Relaxed surfaces of MnSnO3 (R-3)

Miller indices refer to the conventional cell with roughly a = 5.4 Å, c = 14.5 Å. A slab's termination, or an adsorbate's site, needn't be the most stable one. Unless it was free, the lattice is the bulk crystal's, which may come from another functional.

A (0001) slab with OH added as an adsorbate (1 H, 4 Mn, 13 O and 4 Sn atoms, net moment 1 μB), relaxed in r2SCAN+U with the first 6 atoms held:
22
Lattice="5.3706 0 0 -2.6853 4.6511 0 0 0 23.1222" pbc="T T F"
Mn -2.684 4.649 6.323
O 3.417 0.053 6.714
O 1.024 1.664 6.714
O 3.619 2.929 6.711
Sn 0.001 3.099 7.707
Sn 2.687 1.549 7.962
O -0.903 1.723 9.007
O 1.646 3.008 9.002
O -0.738 4.568 9.005
Mn -2.682 4.65 9.877
Mn -0.016 3.104 10.747
O 3.712 0.117 11.616
O 0.899 1.353 11.579
O 3.379 3.203 11.58
Sn 2.666 1.569 12.614
Sn 5.349 0.014 12.904
O 4.423 1.606 13.815
O 1.856 3.034 13.84
O 1.766 0.109 13.863
Mn 0.003 3.152 14.561
O 0.474 3.937 16.127
H 2.802 0.176 16.225

A (0001) slab with O added as an adsorbate (4 Mn, 13 O and 4 Sn atoms), relaxed in r2SCAN+U with the first 6 atoms held:
21
Lattice="5.3706 0 0 -2.6853 4.6511 0 0 0 23.1222" pbc="T T F"
Mn -2.684 4.649 6.323
O 3.417 0.053 6.714
O 1.024 1.664 6.714
O 3.619 2.929 6.711
Sn 0.001 3.099 7.707
Sn 2.687 1.549 7.962
O -0.899 1.715 8.995
O 1.645 3.006 9.013
O -0.735 4.567 9.012
Mn 0.004 0.006 9.871
Mn 0.021 3.098 10.747
O 3.767 0.106 11.625
O 0.896 1.335 11.586
O 3.431 3.134 11.579
Sn 2.652 1.529 12.619
Sn -2.625 4.579 12.899
O 4.437 1.504 13.82
O 1.821 0.124 13.866
O 1.947 3.03 13.877
Mn 0.122 3.227 14.758
O 4.457 1.575 15.303

A (0001) slab with O added as an adsorbate (4 Mn, 13 O and 4 Sn atoms, net moment 2 μB), relaxed in r2SCAN+U with the first 6 atoms held:
21
Lattice="5.3706 0 0 -2.6853 4.6511 0 0 0 23.1222" pbc="T T F"
Mn -2.684 4.649 6.323
O 3.417 0.053 6.714
O 1.024 1.664 6.714
O 3.619 2.929 6.711
Sn 0.001 3.099 7.707
Sn 2.687 1.549 7.962
O -0.903 1.723 9.006
O 1.646 3.006 9.003
O -0.738 4.567 9.005
Mn -2.684 4.649 9.875
Mn -0.011 3.101 10.748
O 3.724 0.121 11.596
O 0.904 1.348 11.583
O 3.377 3.189 11.583
Sn 2.67 1.555 12.619
Sn 5.353 0.004 12.896
O 1.797 0.059 13.832
O 4.415 1.577 13.817
O 1.83 3.04 13.828
Mn 0.002 3.123 14.575
O 0.454 3.36 16.191

A (0001) slab with O added as an adsorbate (4 Mn, 13 O and 4 Sn atoms, net moment 2 μB), relaxed in r2SCAN+U with the first 6 atoms held:
21
Lattice="5.3706 0 0 -2.6853 4.6511 0 0 0 23.1222" pbc="T T F"
Mn -2.684 4.649 6.323
O 3.417 0.053 6.714
O 1.024 1.664 6.714
O 3.619 2.929 6.711
Sn 0.001 3.099 7.707
Sn 2.687 1.549 7.962
O -0.904 1.725 9.009
O 1.646 3.007 9.002
O -0.738 4.567 9.006
Mn -2.683 4.65 9.873
Mn -0.019 3.104 10.75
O 3.713 0.117 11.61
O 0.903 1.354 11.58
O 3.371 3.2 11.583
Sn 2.668 1.564 12.618
Sn 5.348 0.018 12.898
O 1.771 0.091 13.849
O 4.424 1.612 13.801
O 1.843 3.04 13.839
Mn 0.013 3.153 14.572
O 0.501 3.865 16.095

A (0001) slab with O2H added as an adsorbate (1 H, 4 Mn, 14 O and 4 Sn atoms, net moment 1 μB), relaxed in r2SCAN+U with the first 6 atoms held:
23
Lattice="5.3706 0 0 -2.6853 4.6511 0 0 0 23.1222" pbc="T T F"
Mn -2.684 4.649 6.323
O 3.417 0.053 6.714
O 1.024 1.664 6.714
O 3.619 2.929 6.711
Sn 0.001 3.099 7.707
Sn 2.687 1.549 7.962
O -0.901 1.721 9.004
O 1.644 3.005 9.005
O -0.74 4.568 9.004
Mn 2.686 4.647 9.875
Mn -0.005 3.101 10.749
O 3.731 0.122 11.602
O 0.902 1.353 11.599
O 3.394 3.18 11.574
Sn 2.672 1.557 12.626
Sn 2.678 4.637 12.893
O 1.814 0.042 13.833
O 4.396 1.526 13.855
O 1.874 3.039 13.851
Mn -0.056 3.063 14.593
O 0.115 2.433 16.386
O 0.49 3.8 16.541
H -0.321 4.232 16.864

A (0001) slab with O2H added as an adsorbate (1 H, 4 Mn, 14 O and 4 Sn atoms, net moment 1 μB), relaxed in r2SCAN+U with the first 6 atoms held:
23
Lattice="5.3706 0 0 -2.6853 4.6511 0 0 0 23.1222" pbc="T T F"
Mn -2.684 4.649 6.323
O 3.417 0.053 6.714
O 1.024 1.664 6.714
O 3.619 2.929 6.711
Sn 0.001 3.099 7.707
Sn 2.687 1.549 7.962
O -0.9 1.717 9
O 1.648 3.006 9.006
O -0.74 4.568 9.007
Mn 0.002 0 9.884
Mn 0.003 3.092 10.738
O 3.743 0.095 11.61
O 0.881 1.352 11.607
O 3.429 3.142 11.604
Sn 2.672 1.523 12.634
Sn 2.692 4.611 12.906
O 1.776 0.112 13.855
O 1.939 3.005 13.869
O 4.336 1.373 13.998
Mn 0.021 3.081 14.541
H 3.809 0.854 15.318
O 3.588 0.63 16.322
O 0.431 4.054 16.409

A (0001) slab with O2H added as an adsorbate (1 H, 4 Mn, 14 O and 4 Sn atoms, net moment 1 μB), relaxed in r2SCAN+U with the first 6 atoms held:
23
Lattice="5.3706 0 0 -2.6853 4.6511 0 0 0 23.1222" pbc="T T F"
Mn -2.684 4.649 6.323
O 3.417 0.053 6.714
O 1.024 1.664 6.714
O 3.619 2.929 6.711
Sn 0.001 3.099 7.707
Sn 2.687 1.549 7.962
O -0.903 1.721 9.005
O 1.646 3.008 9.003
O -0.738 4.569 9.006
Mn -2.683 4.65 9.878
Mn -0.01 3.114 10.747
O 3.717 0.125 11.615
O 0.903 1.371 11.598
O 3.389 3.214 11.573
Sn 2.674 1.583 12.618
Sn 5.354 0.019 12.904
O 4.402 1.587 13.825
O 1.779 0.11 13.872
O 1.894 3.05 13.865
Mn -0.059 3.147 14.581
H 1.749 2.432 16.151
O 0.552 3.902 16.203
O 0.815 2.527 16.426

A (0001) slab (4 Mn, 12 O and 4 Sn atoms), relaxed in r2SCAN+U with the first 6 atoms held:
20
Lattice="5.3706 0 0 -2.6853 4.6511 0 0 0 23.1222" pbc="T T F"
Mn -2.684 4.649 6.323
O 3.417 0.053 6.714
O 1.024 1.664 6.714
O 3.619 2.929 6.711
Sn 0.001 3.099 7.707
Sn 2.687 1.549 7.962
O -0.9 1.719 9.005
O 1.649 3.01 9.003
O -0.744 4.569 9.005
Mn -2.684 4.65 9.896
Mn 0 3.101 10.726
O 3.723 0.09 11.619
O 0.901 1.382 11.617
O 3.431 3.183 11.617
Sn 2.685 1.551 12.659
Sn 0 0.001 12.915
O 1.754 0.171 13.911
O 4.348 1.436 13.908
O 1.955 3.047 13.909
Mn 0 3.102 14.298
